Relaxed structures: amorphous SiO2/HfO2 with an oxide layer of 75% Mg and 25% Po

Each slab has the added oxide between SiO2 below and HfO2 above. Learned potentials melted, quenched and relaxed it. DFT then relaxed only its middle, for up to 12 steps.

A slab (Hf24Mg6O106Po2Si24), relaxed in r2SCAN:
162
Lattice="10.5 0 0 0 10.5 0 0 0 28" pbc="T T F"
O 1.267 0.123 5.177
O 2.345 2.781 5.349
O 0.49 7.967 5.282
O 6.557 0.323 5.372
O 9.202 10.196 5.418
O 3.813 0.568 5.489
O 9.549 5.747 5.67
Si 0.176 9.542 5.749
Si 2.338 1.19 5.807
O 1.743 5.409 5.834
O 5.148 8.707 5.778
O 7.135 4.186 5.995
Si 5.132 10.328 6.034
O 4.388 4.452 6.062
Si 0.481 6.482 6.067
O 7.004 6.656 6.091
Si 2.765 4.144 6.204
Si 7.849 10.387 6.302
Si 8.097 5.47 6.371
Si 6.256 7.944 6.709
Si 5.749 4.013 6.886
O 7.51 8.94 6.973
O 1.971 1.234 7.39
O 5.652 2.505 7.44
O 0.181 9.492 7.363
O 7.8 0.941 7.564
O 0.517 6.892 7.641
O 5.297 0.058 7.66
O 2.685 3.723 7.775
O 8.501 5.274 7.946
O 5.387 7.601 8.04
Si 6.307 1.23 8.211
O 5.978 4.854 8.276
Si 0.326 8.301 8.432
Si 2.272 2.344 8.52
Si 7.426 4.941 9.106
O 9.414 8.247 9.284
O 1.552 8.371 9.446
O 3.502 1.843 9.49
O 1.045 2.387 9.55
Si 5.253 8.033 9.606
O 6.042 1.474 9.797
O 7.717 3.604 9.843
O 6.742 8.742 9.844
O 4.026 9.129 9.877
O 7.653 6.28 10.069
Si 8.065 7.832 10.106
Si 2.55 9.031 10.511
Si 4.683 1.924 10.637
O 4.976 6.826 10.565
Si 1.012 1.421 10.877
O 1.847 10.473 10.893
O 9.948 1.283 11.125
Mg 8.305 2.595 11.3
O 4.417 3.408 11.346
O 8.467 8.335 11.635
Mg 4.943 5.338 11.651
Mg 8.978 10.355 11.816
O 4.635 0.861 11.898
O 2.539 8.264 11.953
O 1.828 2.117 12.063
Mg 2.479 3.869 12.083
O 7.482 1.003 12.167
O 3.083 5.649 12.388
O 8.062 3.996 12.62
Mg 2.917 0.632 12.922
O 0.691 6.617 12.949
Si 2.313 6.962 12.931
Si 8.267 8.421 13.27
Hf 6.166 0.566 13.49
O 5.666 5.052 13.546
O 9.427 9.513 13.568
O 6.825 9.03 13.659
Si 7.035 4.08 13.779
O 6.111 2.673 14.026
O 8.683 6.986 13.964
O 1.893 3.714 14.182
O 9.908 2.366 14.305
Si 10.258 6.527 14.286
O 1.783 0.131 14.437
O 4.307 0.744 14.444
O 2.774 7.311 14.439
Po 4.273 3.722 14.603
O 10.215 4.981 14.81
Si 0.436 3.529 14.854
Mg 0.256 9.601 14.974
O 7.633 0.81 15.102
O 7.571 4.423 15.247
Si 9.077 1.503 15.39
O 0.283 7.601 15.39
Hf 3.038 0.367 15.945
O 3.915 5.058 16.132
O 9.904 0.384 16.208
Hf 2.257 7.668 16.35
O 3.827 9.059 16.281
O 0.706 3.08 16.442
Po 7.485 7.654 16.436
O 3.482 2.461 16.465
O 8.696 2.441 16.709
O 1.382 9.43 16.832
O 6.229 9.458 16.84
O 6.24 6.031 16.867
O 1.438 5.858 17.026
O 6.256 2.399 17.058
Hf 2.363 4.094 17.201
Hf 7.521 4.219 17.204
Hf 7.432 0.564 17.338
O 8.738 6.205 17.251
O 8.574 8.999 17.559
O 3.738 0.505 18.04
O 3.562 7.382 18.063
Hf 4.74 9.195 18.192
Hf 4.766 2.26 18.344
Hf 10.135 2.375 18.319
Hf 10.378 9.653 18.255
Hf 10.351 5.845 18.357
Hf 4.908 5.899 18.373
O 9.053 4.121 18.526
O 3.716 4.086 18.629
O 8.905 0.769 18.675
O 0.949 0.832 18.797
O 1.02 4.071 18.821
O 6.224 4.257 18.816
O 6.058 7.647 18.838
O 0.529 7.723 18.771
O 6.113 0.608 18.863
O 4.971 2.432 20.467
O 10.225 2.426 20.462
O 4.968 5.926 20.452
O 10.216 5.93 20.466
O 4.971 9.422 20.461
O 10.218 9.421 20.468
O 2.249 2.425 20.661
O 7.497 2.429 20.656
O 2.242 5.926 20.654
O 7.495 5.929 20.665
O 2.246 9.424 20.655
O 7.496 9.43 20.669
Hf 1.133 0.675 20.947
Hf 1.132 4.175 20.945
Hf 6.381 4.179 20.946
Hf 1.128 7.676 20.95
Hf 6.383 7.678 20.946
Hf 6.384 0.679 20.951
Hf 8.968 2.428 22.045
Hf 3.719 5.925 22.037
Hf 3.717 9.423 22.043
Hf 3.717 2.426 22.05
Hf 8.966 5.927 22.053
Hf 8.969 9.427 22.055
O 5.01 0.675 22.419
O 10.262 0.677 22.418
O 5.011 4.182 22.418
O 10.261 4.179 22.418
O 5.01 7.672 22.414
O 10.26 7.678 22.427
O 2.571 0.674 22.474
O 7.822 0.684 22.479
O 2.57 4.177 22.471
O 7.819 4.176 22.475
O 2.57 7.675 22.47
O 7.819 7.679 22.48

A slab (Hf24Mg6O106Po2Si24), relaxed in r2SCAN:
162
Lattice="10.5 0 0 0 10.5 0 0 0 29" pbc="T T F"
O 7.506 3.908 5.446
O 5.923 6.235 5.636
O 10.264 2.8 5.723
Si 8.931 3.667 6.232
Si 6.281 4.722 6.207
O 4.933 3.802 6.279
O 3.517 6.931 6.265
O 5.306 8.948 6.278
O 1.143 0.468 6.354
O 2.437 2.69 6.36
O 9.44 5.187 6.542
Si 5.055 7.336 6.501
O 4.754 1.205 6.571
Si 0.943 2.064 6.639
O 1.452 8.335 6.76
Si 3.985 2.627 6.908
O 1.377 5.684 7.085
Si 4.836 10.209 7.236
Si 2.263 7.018 7.268
Si 1.723 9.815 7.338
O 8.547 2.899 7.615
O 6.855 5.044 7.696
O 3.308 9.922 7.664
Si 10.419 5.594 7.763
O 5.298 7.05 8.089
O 0.447 2.175 8.209
O 3.798 2.827 8.513
O 10.167 6.987 8.54
O 5.816 10.239 8.542
Si 6.586 6.3 8.681
O 7.691 7.498 8.746
Si 9.658 3 8.794
O 2.628 7.058 8.848
O 1.031 9.946 8.76
O 10.247 4.505 8.946
Si 9.069 7.572 9.583
O 9.452 9.115 9.959
Si 5.732 0.094 10.105
Si 3.881 2.533 10.104
O 6.113 5.794 10.146
O 9.109 2.537 10.211
Si 0.559 9.438 10.195
O 4.343 0.979 10.365
Si 2.238 6.79 10.417
O 2.49 2.991 10.719
O 1.328 8.13 10.693
O 6.984 0.865 10.754
O 1.618 5.367 10.815
O 5.657 9.135 10.842
O 5.157 3.312 10.938
O 8.978 6.811 11.003
O 0.467 0.104 11.313
Si 5.935 4.737 11.332
O 3.573 7.064 11.312
Si 8.849 3.324 11.618
O 7.467 4.256 11.692
Mg 8.703 0.239 11.793
Si 1.558 3.869 11.825
O 10.164 4.252 11.952
O 7.893 8.737 12.339
Si 6.261 8.981 12.329
Mg 6.44 1.882 12.433
O 0.995 2.292 12.544
Si 9.066 7.523 12.499
O 8.4 2.173 12.64
O 5.065 5.358 12.604
Si 0.805 0.74 12.844
Si 4.165 6.815 12.782
O 10.45 8.111 12.902
O 2.423 4.347 13.062
O 5.397 7.858 13.093
O 6.156 10.428 13.055
O 9.845 0.345 13.536
O 8.555 6.495 13.628
O 1.934 10.364 13.663
Mg 4.077 3.882 13.858
O 3.055 6.986 13.946
Mg 1.501 8.389 13.943
O 5.635 2.7 14.071
Po 9.404 4.723 14.285
O 7.405 4.811 15.02
Po 5.5 0.013 15.157
Hf 9.49 1.039 15.43
O 7.349 1.12 15.38
O 0.978 1.397 15.406
O 0.414 5.313 15.507
Si 1.864 0.016 15.592
Mg 2.496 5.916 15.626
O 3.374 9.768 15.617
Hf 6.812 3.025 15.703
O 3.766 4.351 15.655
O 9.033 2.971 15.809
O 6.556 8.972 15.821
O 0.817 9.229 15.767
Mg 7.2 6.16 16.372
O 9.078 10.33 16.94
O 3.214 7.275 17.163
O 5.299 0.22 17.294
O 2.041 0.255 17.324
O 8.798 5.34 17.339
O 5.591 5.536 17.309
O 5.779 2.875 17.416
Hf 0.104 4.467 17.524
O 2.062 5.022 17.499
Hf 4.066 4.278 17.577
Hf 3.615 9.21 17.718
O 0.237 7.263 17.815
O 7.315 7.433 17.794
Hf 7.293 9.463 17.829
Hf 0.196 9.313 17.924
O 0.525 2.647 18.125
O 5.307 8.579 18.623
O 3.573 2.705 18.779
Hf 1.975 6.675 18.827
Hf 5.306 1.441 18.937
Hf 8.954 6.695 18.918
O 2.047 8.657 18.865
O 8.984 8.743 18.867
Hf 1.839 1.488 18.983
Hf 5.639 6.664 18.962
O 6.972 0.298 19.325
O 3.828 5.617 19.349
O 0.4 0.139 19.444
O 3.723 0.227 19.405
O 0.183 5.378 19.359
O 7.259 5.643 19.553
O 1.973 1.488 21.107
O 5.474 1.492 21.107
O 8.975 1.487 21.108
O 1.972 6.736 21.091
O 5.47 6.74 21.09
O 8.976 6.736 21.094
O 1.973 4.206 21.292
O 5.475 4.211 21.294
O 8.977 4.207 21.29
O 1.973 9.461 21.298
O 5.475 9.465 21.302
O 8.973 9.461 21.298
Hf 0.224 0.075 21.59
Hf 3.724 0.075 21.589
Hf 7.225 0.076 21.591
Hf 0.226 5.323 21.573
Hf 3.723 5.322 21.572
Hf 7.227 5.323 21.57
Hf 1.974 2.738 22.689
Hf 5.475 2.74 22.689
Hf 8.976 2.741 22.689
Hf 1.972 7.982 22.68
Hf 5.473 7.983 22.68
Hf 8.973 7.984 22.681
O 0.227 6.687 23.05
O 3.722 6.686 23.048
O 7.222 6.688 23.044
O 0.227 1.441 23.066
O 3.725 1.441 23.065
O 7.225 1.443 23.066
O 0.224 3.885 23.108
O 3.723 3.884 23.105
O 7.227 3.885 23.104
O 0.221 9.128 23.111
O 3.722 9.127 23.109
O 7.224 9.129 23.113

A slab (Hf24Mg6O106Po2Si24), relaxed in r2SCAN:
162
Lattice="10.5 0 0 0 10.5 0 0 0 28" pbc="T T F"
O 0.204 5.249 5.053
O 2.096 7.242 5.186
O 9.776 2.42 5.308
O 10 7.893 5.408
O 7.37 8.236 5.391
O 7.091 1.838 5.453
O 4.869 7.239 5.522
O 8.949 10.359 5.517
Si 0.604 6.722 5.673
Si 8.625 1.405 5.939
Si 10.411 3.842 5.89
Si 3.409 7.758 6.031
Si 8.78 8.806 5.99
O 4.255 3.054 6.058
O 3.461 9.398 6.055
Si 6.324 7.329 6.244
Si 5.748 2.313 6.341
O 7.015 5.874 6.433
O 1.421 3.504 6.473
O 9.135 4.276 6.803
O 5.224 0.851 6.862
O 2.651 1.291 7.049
Si 2.862 2.906 6.979
Si 3.783 0.12 7.086
O 6.499 3.457 7.213
Si 7.624 4.631 7.257
O 0.657 6.54 7.291
O 3.221 7.095 7.509
O 8.755 1.414 7.583
O 8.639 8.682 7.638
O 6.136 8.044 7.707
Si 1.826 6.92 8.332
O 3.176 3.6 8.438
O 3.758 9.966 8.547
Si 7.291 8.768 8.598
O 7.843 4.937 8.821
O 7.026 10.352 8.845
Si 8.191 1.009 9.044
O 1.704 8.349 9.118
O 1.796 5.769 9.372
O 7.604 2.371 9.747
Si 2.735 9.429 9.714
O 9.422 0.438 9.943
Si 3.037 3.537 10.044
O 7.576 8.133 10.049
Si 7.935 3.935 10.075
O 1.566 10.389 10.432
O 1.437 3.281 10.539
O 3.784 4.783 10.734
O 9.377 4.015 10.77
O 3.672 2.303 10.936
O 3.753 8.942 10.909
O 6.82 4.583 11.084
Mg 2.404 6.08 11.083
Si 10.42 10.323 11.082
Si 0.348 4.111 11.437
O 9.736 8.844 11.44
O 5.351 6.916 11.493
Si 8.187 8.324 11.544
Mg 2.082 1.391 11.713
O 0.707 5.599 11.885
Si 6.538 5.926 11.961
Si 4.216 7.934 12.12
Mg 4.395 3.769 12.236
O 7.89 6.821 12.201
O 0.23 0.724 12.337
O 7.368 9.394 12.467
O 2.895 7.19 12.609
O 0.239 3.294 12.866
O 2.889 4.357 13.339
O 5.969 5.076 13.268
O 5.516 0.634 13.412
O 5.01 8.585 13.407
O 2.514 1.129 13.611
Si 6.261 9.707 13.622
Mg 1.439 6.112 13.664
Po 9.185 4.178 14.007
Mg 0.786 1.936 14.332
O 10.254 5.667 14.672
Po 4.043 1.076 14.903
Si 3.03 4.353 14.94
Si 6.002 4.841 14.921
O 4.644 3.998 15.142
O 6.626 9.485 15.171
O 9.688 2.754 15.257
O 7.21 3.806 15.295
O 2.511 5.848 15.369
O 2.216 3.03 15.482
O 6.12 6.335 15.52
O 3.47 9.756 15.487
Mg 4.836 8.192 15.551
O 5.971 1.131 17.037
O 0.85 0.97 17.071
O 8.493 0.979 17.057
O 3.364 7.921 17.11
O 8.442 8.115 17.096
O 3.323 1.161 17.198
Hf 7.303 2.69 17.194
O 0.866 8.084 17.151
O 3.386 4.501 17.301
O 0.865 4.556 17.315
O 5.896 8.189 17.271
Hf 7.125 6.541 17.406
Hf 2.187 9.769 17.386
Hf 7.331 9.837 17.354
O 6.356 4.582 17.473
Hf 2.158 6.258 17.459
Hf 2.133 2.825 17.586
O 8.856 3.012 18.43
O 8.839 6.095 18.443
Hf 9.97 1.017 18.551
Hf 9.965 8.066 18.575
Hf 4.751 1.087 18.722
Hf 4.769 4.513 18.762
Hf 10.079 4.57 18.776
Hf 4.598 8.05 18.8
O 8.844 9.804 18.848
O 3.544 9.81 18.883
O 3.568 6.274 19.004
O 6.16 2.7 19.103
O 3.598 2.799 19.075
O 0.854 9.818 19.087
O 6.131 9.909 19.118
O 0.807 2.724 19.176
O 0.829 6.375 19.166
O 6.114 6.451 19.169
O 4.962 1.067 20.829
O 10.213 1.069 20.828
O 4.962 4.568 20.83
O 10.213 4.567 20.825
O 4.962 8.066 20.827
O 10.211 8.073 20.827
O 2.241 1.072 21.022
O 7.491 1.065 21.027
O 2.241 4.571 21.024
O 7.489 4.564 21.024
O 2.24 8.073 21.019
O 7.49 8.069 21.025
Hf 1.127 2.821 21.31
Hf 6.375 2.814 21.314
Hf 1.126 6.322 21.307
Hf 6.376 6.316 21.312
Hf 1.123 9.822 21.308
Hf 6.376 9.817 21.313
Hf 3.71 1.069 22.414
Hf 8.963 1.066 22.416
Hf 3.712 4.569 22.415
Hf 8.963 4.566 22.411
Hf 3.71 8.07 22.41
Hf 8.963 8.069 22.413
O 2.565 2.821 22.839
O 5.007 2.817 22.787
O 7.816 2.817 22.841
O 10.258 2.82 22.784
O 2.566 6.322 22.834
O 5.008 6.321 22.787
O 7.818 6.316 22.836
O 10.259 6.321 22.781
O 2.559 9.821 22.838
O 5.001 9.817 22.781
O 7.811 9.818 22.846
O 10.254 9.822 22.783

A slab (Hf24Mg6O106Po2Si24), relaxed in r2SCAN:
162
Lattice="10.5 0 0 0 10.5 0 0 0 28" pbc="T T F"
O 7.592 0.254 5.063
O 5.003 0.852 5.053
O 8.409 8.034 5.068
O 2.281 0.068 5.339
O 10.147 10.115 5.289
O 7.334 5.437 5.44
O 4.732 4.597 5.503
O 6.743 2.852 5.608
Si 8.635 9.6 5.59
Si 6.46 1.243 5.723
O 3.147 2.494 5.806
O 2.041 4.934 5.776
Si 3.574 0.929 5.851
O 9.927 5.965 5.873
Si 8.407 6.592 5.898
Si 6.264 4.363 6.058
Si 3.355 4.049 6.191
Si 0.918 10.482 6.237
Si 0.693 5.272 6.644
O 0.814 1.424 6.96
O 8.428 9.501 7.199
O 3.861 0.274 7.327
O 6.341 0.931 7.315
O 0.218 3.897 7.309
O 7.872 6.981 7.39
O 0.94 9.397 7.441
O 5.873 8.886 7.506
O 6.105 4.55 7.69
O 3.555 4.084 7.817
O 1.153 6.205 7.872
Si 7.405 8.448 7.895
Si 0.314 2.493 8.05
Si 5.293 10.36 7.968
O 9.287 2.164 8.443
Si 4.897 4.13 8.73
Si 0.551 9.444 9.067
O 1.232 2.732 9.351
Si 1.155 6.544 9.43
O 5.627 0.005 9.543
O 5.065 2.725 9.53
O 8.004 4.385 9.488
O 7.605 8.364 9.471
O 0.252 7.883 9.561
O 9.858 10.3 9.607
Si 8.464 2.884 9.692
Mg 7.787 6.274 9.652
O 1.919 10.046 9.758
O 4.988 5.29 9.881
Mg 8.011 10.354 9.881
O 7.36 1.739 10.094
O 2.585 6.974 10.069
O 0.563 5.228 10.166
Si 5.46 1.418 10.46
Si 0.61 3.65 10.557
O 3.826 1.004 10.877
O 9.636 3.05 10.89
Si 2.637 10.499 11.115
Si 5.44 5.666 11.427
O 7.001 6.18 11.45
Si 2.941 7.368 11.608
O 1.617 3.395 11.777
O 4.453 6.895 11.874
O 2.767 9.008 11.918
O 5.951 1.168 11.998
O 1.684 0.73 12.307
O 5.449 4.432 12.45
O 1.897 6.611 12.568
O 9.935 5.553 12.679
Si 1.511 2.295 12.959
Po 8.067 4.791 12.993
Mg 1.161 9.582 13.407
Si 6.465 1.006 13.524
Si 0.598 6.334 13.532
O 8.022 1.386 13.622
O 0.135 2.355 13.731
Mg 4.462 3.504 13.78
O 0.04 7.848 13.849
O 2.665 2.738 13.992
O 6.378 9.97 14.062
O 5.542 1.998 14.434
O 7.656 6.098 14.434
O 1.051 5.432 14.796
O 10.34 10.403 14.826
O 8.438 3.669 14.892
O 2.063 9.072 15.029
Hf 9.288 1.708 15.101
O 5.168 7.455 15.132
O 3.928 4.84 15.151
Hf 6.566 8.834 15.65
Hf 1.939 3.844 15.755
Si 4.736 6.039 15.88
Po 0.18 8.713 15.902
Mg 3.563 8.643 16.026
Mg 4.846 1.513 16.153
Hf 7.931 5.045 16.255
O 8.499 9.016 16.25
O 0.205 2.826 16.401
O 5.069 10.039 16.436
O 3.148 2.375 16.571
O 6.041 5.471 16.645
O 8.151 1.159 16.88
O 9.332 6.249 16.925
O 3.641 6.755 16.873
O 8.307 3.659 17.735
O 2.05 4.444 17.72
O 2.964 9.517 17.72
O 5.42 2.538 17.811
O 6.625 8.618 17.785
O 0.092 9.91 17.812
Hf 8.374 9.791 18.222
Hf 10.306 2.795 18.356
Hf 7.201 2.201 18.545
Hf 3.408 2.795 18.504
O 1.304 7.194 18.531
Hf 5.012 9.637 18.524
O 1.499 1.734 18.723
Hf 3.048 6.249 18.703
Hf 10.044 6.445 18.713
O 6.665 0.325 18.929
Hf 1.734 10.26 18.939
O 9.207 1.257 19.205
O 9.164 8.131 19.245
O 3.901 0.868 19.254
O 10.064 4.53 19.319
O 4.067 4.577 19.27
O 4.201 7.911 19.291
O 2.706 2.781 20.873
O 7.955 2.784 20.884
O 2.704 6.285 20.877
O 7.951 6.287 20.89
O 2.702 9.776 20.873
O 7.949 9.78 20.886
O 5.235 2.78 21.074
O 10.482 2.782 21.078
O 5.234 6.281 21.071
O 10.48 6.282 21.078
O 5.231 9.778 21.079
O 10.478 9.778 21.082
Hf 4.122 1.029 21.356
Hf 9.37 1.03 21.368
Hf 4.12 4.53 21.356
Hf 9.368 4.531 21.37
Hf 4.117 8.028 21.359
Hf 9.364 8.03 21.372
Hf 1.46 2.778 22.461
Hf 6.705 2.779 22.468
Hf 1.454 6.279 22.464
Hf 6.699 6.279 22.471
Hf 1.458 9.776 22.463
Hf 6.703 9.778 22.471
O 2.753 1.027 22.827
O 8 1.032 22.839
O 2.753 4.526 22.83
O 7.999 4.527 22.845
O 2.753 8.032 22.837
O 0.313 1.03 22.89
O 5.558 1.031 22.89
O 0.312 4.532 22.892
O 5.556 4.532 22.887
O 0.311 8.027 22.894
O 5.556 8.026 22.89
O 7.999 8.034 22.85

A slab (Hf24Mg6O106Po2Si24), relaxed in r2SCAN:
162
Lattice="10.5 0 0 0 10.5 0 0 0 29" pbc="T T F"
O 1.678 7.81 5.386
O 2.26 10.498 5.618
O 1.025 2.388 5.828
O 1.518 5.007 5.883
O 9.948 6.637 5.851
O 4.038 8.484 6.037
Si 2.509 8.99 6.144
O 7.526 5.428 6.157
Si 1.042 6.544 6.167
Si 2.102 1.363 6.493
O 3.497 2.172 6.483
O 5.216 6.1 6.518
O 5.687 0.768 6.643
O 5.747 3.474 6.558
Si 0.705 3.779 6.603
O 9.637 4.157 6.576
Si 9.001 5.64 6.705
Si 6.244 4.941 7.004
Si 4.938 7.596 7.046
Si 4.978 2.168 7.098
O 6.199 8.6 7.318
O 2.074 9.091 7.696
O 1.365 6.654 7.766
Si 6.011 10.142 7.785
O 1.629 1.094 8.042
O 0.963 3.523 8.205
O 8.922 6.267 8.197
O 4.189 7.248 8.414
O 7.383 0.137 8.452
O 9.574 1.588 8.502
O 6.573 4.87 8.611
O 4.911 2.234 8.741
Si 1.471 7.997 8.691
Si 0.591 2.062 8.845
O 4.709 10.22 8.81
O 10.448 8.305 9.118
Si 8.236 1.189 9.32
Si 6.034 3.4 9.444
Si 9.487 7.029 9.494
O 7.414 2.571 9.556
Si 3.894 7.572 9.996
O 2.302 7.825 10.018
O 0.832 1.708 10.411
O 10.398 6.026 10.423
Si 4.497 10.482 10.352
O 8.284 7.534 10.473
O 3.253 0.918 10.604
O 8.586 0.535 10.746
O 5.486 3.793 10.902
O 4.383 8.904 10.864
O 4.238 6.351 10.959
O 5.744 0.562 11.173
Si 1.911 1.07 11.528
Si 0.377 6.258 11.964
Si 8.425 7.722 12.089
O 1.919 6.471 12.214
O 1.891 10.031 12.171
Si 8.374 0.256 12.315
O 10.095 7.695 12.4
Si 5.03 3.779 12.492
Si 3.515 6.228 12.455
O 7.885 9.18 12.523
O 1.973 2.109 12.689
O 3.674 4.636 12.749
Si 5.664 0.914 12.79
O 10.417 5.028 12.877
Mg 3.62 9.152 12.867
O 7.259 1.201 13.044
O 4.815 2.261 12.964
O 7.8 6.559 12.977
O 9.725 0.433 13.112
Mg 0.415 9.421 13.201
O 3.966 7.37 13.438
Mg 1.027 3.46 13.469
O 6.136 4.418 13.458
Po 8.185 4.51 13.48
O 5.028 10.224 13.624
O 9.703 2.992 14.371
Mg 9.621 0.92 15.063
O 0.268 9.499 15.099
O 1.674 3.804 15.303
O 8.273 4.859 15.459
Po 6.567 8.791 15.61
O 7.831 0.082 15.932
O 8.277 7.765 16.004
Hf 10.227 3.97 16.071
O 3.829 5.065 16.326
O 10.49 6.108 16.254
O 5.986 6.867 16.34
Hf 10.286 8.2 16.433
Si 2.719 3.947 16.539
O 10.433 1.956 16.653
Hf 7.814 6.028 17.295
O 3.213 2.653 17.398
O 6.025 9.455 17.52
O 1.434 7.856 17.572
O 1.731 4.557 17.74
O 6.307 4.557 17.766
Hf 4.82 5.977 17.783
O 9.666 9.706 17.752
O 9.333 4.477 17.885
Hf 7.702 0.335 17.984
O 2.396 10.421 17.982
Hf 0.575 0.701 18.175
O 6.199 1.623 18.347
Mg 4.139 0.899 18.378
Hf 0.521 6.134 18.45
O 9.229 7.093 18.368
O 6.595 6.879 18.801
O 4.018 7.547 18.801
O 8.985 1.545 18.888
Hf 2.347 8.748 19.298
O 0.919 2.232 19.4
Hf 5.88 3.343 19.378
Hf 2.555 3.394 19.424
Hf 5.799 8.573 19.448
Hf 9.527 3.319 19.543
O 4.26 4.782 19.56
Mg 9.632 8.631 19.611
O 7.587 9.667 19.711
O 4.111 2.246 19.802
O 0.941 7.366 19.915
O 4.224 9.869 19.868
O 0.68 9.984 19.905
O 7.7 4.138 19.982
O 0.645 4.67 19.965
O 2.45 3.458 21.567
O 5.952 3.458 21.568
O 9.452 3.459 21.57
O 2.452 8.708 21.556
O 5.949 8.71 21.556
O 9.452 8.713 21.554
O 2.451 0.734 21.75
O 5.951 0.734 21.754
O 9.451 0.739 21.752
O 2.452 5.982 21.761
O 5.952 5.982 21.76
O 9.452 5.985 21.75
Hf 0.7 10.12 22.038
Hf 4.2 10.118 22.036
Hf 7.701 10.121 22.037
Hf 0.701 4.867 22.051
Hf 4.201 4.868 22.052
Hf 7.702 4.867 22.052
Hf 2.451 2.2 23.146
Hf 5.951 2.2 23.148
Hf 9.452 2.201 23.15
Hf 2.452 7.456 23.143
Hf 5.952 7.457 23.142
Hf 9.452 7.455 23.137
O 0.702 3.493 23.523
O 4.2 3.493 23.521
O 7.7 3.493 23.524
O 0.7 8.746 23.509
O 4.199 8.747 23.51
O 7.698 8.746 23.506
O 0.701 1.051 23.569
O 4.2 1.051 23.567
O 7.701 1.051 23.57
O 0.697 6.306 23.572
O 4.202 6.306 23.575
O 7.705 6.307 23.572

A slab (Hf24Mg6O106Po2Si24), relaxed in r2SCAN:
162
Lattice="10.5 0 0 0 10.5 0 0 0 29" pbc="T T F"
O 5.72 2.302 5.537
O 0.426 2.668 5.473
O 3.056 2.138 5.595
O 8.345 2.953 5.625
O 6.562 4.777 6.103
Si 6.883 3.196 6.233
Si 9.728 3.36 6.333
Si 4.426 1.811 6.386
Si 1.737 2.535 6.428
O 4.343 6.039 6.428
O 10.031 4.957 6.458
O 3.531 8.483 6.506
O 1.696 6.511 6.606
O 4.562 0.267 6.762
Si 3.181 6.99 7.008
O 1.871 3.975 7.197
Si 5.746 5.693 7.152
Si 0.891 5.282 7.298
O 1.403 1.349 7.505
O 6.633 6.939 7.64
Si 4.098 9.515 7.629
O 4.299 2.592 7.809
O 6.863 2.815 7.827
O 9.836 2.84 7.887
O 9.449 0.381 8.362
Si 0.095 1.511 8.46
O 5.412 4.876 8.513
O 5.341 8.984 8.518
Si 5.512 3.273 8.628
O 3.284 7.019 8.642
O 7.892 8.933 8.69
O 0.522 5.616 8.837
Si 6.588 8.017 8.844
O 2.936 9.624 8.78
Si 8.466 10.191 9.488
Si 2.88 8.246 9.662
O 0.623 1.69 9.984
O 7.204 0.546 10.11
O 5.62 2.728 10.116
O 1.365 7.854 10.097
Si 0.733 6.394 10.258
O 6.656 7.489 10.356
O 9.38 9.704 10.713
O 3.274 1.284 10.811
Si 6.58 1.768 10.974
O 3.789 8.149 10.96
O 9.853 6.66 11.082
Si 1.819 1.254 11.241
Po 0.067 3.673 11.182
O 7.201 5.149 11.234
O 1.443 5.217 11.155
O 7.915 2.672 11.329
Si 6.809 6.648 11.714
O 1.144 10.405 11.87
Si 10.1 10.007 12.127
O 1.255 2.527 12.243
Si 7.761 4.013 12.239
O 5.847 1.593 12.431
O 5.407 6.76 12.488
Si 4.05 7.689 12.487
O 9.298 4.269 12.744
Si 9.643 7.083 12.657
O 8.02 6.941 12.815
O 9.363 0.695 12.91
O 2.826 6.783 13.047
O 10.067 8.617 12.976
O 4.291 9.044 13.334
O 6.658 3.846 13.395
Si 5.359 2.758 13.515
O 3.918 3.426 13.476
O 7.003 9.43 13.594
O 0.168 6.296 13.673
Si 1.753 6.439 14.239
Si 5.614 9.21 14.351
Po 8.013 0.769 14.457
O 2.031 5.003 14.975
O 5.504 2.466 15.107
O 8.789 2.626 15.06
O 1.762 7.758 15.184
O 5.42 7.822 15.166
Mg 9.967 4.201 15.264
Mg 6.709 6.432 15.346
O 5.295 10.364 15.435
Hf 3.699 3.7 15.555
O 8.352 5.338 15.574
O 9.178 10.14 15.638
Mg 7.115 3.62 15.685
O 5.255 5.018 15.746
Mg 10.494 8.505 15.817
Mg 3.584 8.243 15.879
O 3.063 2.061 16.826
O 10.222 7.055 17.142
O 7.186 1.506 17.221
O 10.466 4.389 17.259
O 3.656 6.982 17.339
O 3.464 9.697 17.312
Hf 5.49 0.235 17.44
O 0.09 1.595 17.422
O 6.937 6.785 17.357
O 0.313 9.587 17.421
O 3.461 4.477 17.473
O 7.125 9.531 17.464
O 7.014 4.239 17.564
Hf 8.897 0.376 17.72
Hf 8.758 5.661 17.674
Hf 1.819 0.525 17.766
Mg 1.73 5.649 17.756
Hf 5.206 5.663 17.829
O 5.145 1.857 18.713
Hf 7.003 2.857 18.949
Hf 0.031 3.081 18.897
Hf 3.448 3.068 18.935
Hf 0.046 8.192 18.932
Hf 3.487 8.279 18.946
Hf 7.012 8.183 18.952
O 1.741 7.155 19.057
O 1.857 1.833 19.246
O 8.787 1.858 19.155
O 8.754 7.091 19.189
O 5.265 7.109 19.282
O 8.885 9.644 19.344
O 5.277 9.653 19.266
O 5.221 4.332 19.411
O 1.722 4.352 19.373
O 8.854 4.385 19.36
O 1.863 9.691 19.4
O 0.035 3.237 21.049
O 3.538 3.237 21.045
O 7.045 3.235 21.049
O 0.035 8.488 21.038
O 3.537 8.489 21.039
O 7.04 8.484 21.04
O 0.035 0.515 21.232
O 3.539 0.515 21.234
O 7.038 0.512 21.23
O 0.033 5.762 21.24
O 3.535 5.761 21.242
O 7.038 5.761 21.241
Hf 1.783 4.647 21.531
Hf 5.286 4.649 21.532
Hf 8.785 4.644 21.535
Hf 1.785 9.901 21.518
Hf 5.287 9.898 21.522
Hf 8.786 9.895 21.518
Hf 0.035 1.98 22.628
Hf 3.538 1.984 22.627
Hf 7.039 1.977 22.628
Hf 0.034 7.236 22.624
Hf 3.533 7.237 22.625
Hf 7.036 7.234 22.627
O 1.786 0.833 23.047
O 8.784 0.828 23.048
O 1.788 3.274 23.002
O 5.285 3.275 23.002
O 8.787 3.272 23.01
O 1.782 8.528 22.991
O 5.282 8.529 22.997
O 8.786 8.527 22.996
O 5.29 0.833 23.05
O 1.783 6.087 23.055
O 5.285 6.089 23.054
O 8.784 6.085 23.058
